Relaxed surfaces of Ca3InO (Pm-3m)

Miller indices refer to the conventional cell with roughly a = 4.9 Å. A slab's termination, or an adsorbate's site, needn't be the most stable one. Unless it was free, the lattice is the bulk crystal's, which may come from another functional.

A (100) slab (6 Ca, 2 In and 2 O atoms), relaxed in RPBE with the first 5 atoms held:
10
Lattice="4.9596 0 0 0 4.9596 0 0 0 22.4594" pbc="T T F"
Ca 2.48 0 6.322
Ca 0 2.48 6.322
O 2.48 2.48 6.401
In 0 0 8.74
Ca 2.48 2.48 8.74
Ca 2.48 0 11.189
Ca 0 2.48 11.189
O 2.48 2.48 11.271
In 0 0 13.511
Ca 2.48 2.48 13.705

A (100) slab (6 Ca, 2 In and 2 O atoms), relaxed in RPBE with the first 5 atoms held:
10
Lattice="4.9596 0 0 0 4.9596 0 0 0 22.4594" pbc="T T F"
Ca 2.48 2.48 6.232
In 0 0 6.433
Ca 2.48 0 8.74
Ca 0 2.48 8.74
O 2.48 2.48 8.74
Ca 2.48 2.48 11.197
In 0 0 11.255
O 2.48 2.48 13.547
Ca 2.48 0 13.63
Ca 0 2.48 13.63

A (100) slab with N added as an adsorbate (6 Ca, 2 In, 1 N and 2 O atoms), relaxed in RPBE with the first 5 atoms held:
11
Lattice="4.9596 0 0 0 4.9596 0 0 0 22.4594" pbc="T T F"
Ca 2.48 2.48 6.232
In 0 0 6.433
Ca 2.48 0 8.74
Ca 0 2.48 8.74
O 2.48 2.48 8.74
Ca 2.48 2.479 11.269
In 0 4.958 11.339
O 2.48 2.478 13.523
N 0 4.958 13.6
Ca 0 2.478 13.742
Ca 2.48 4.958 13.742
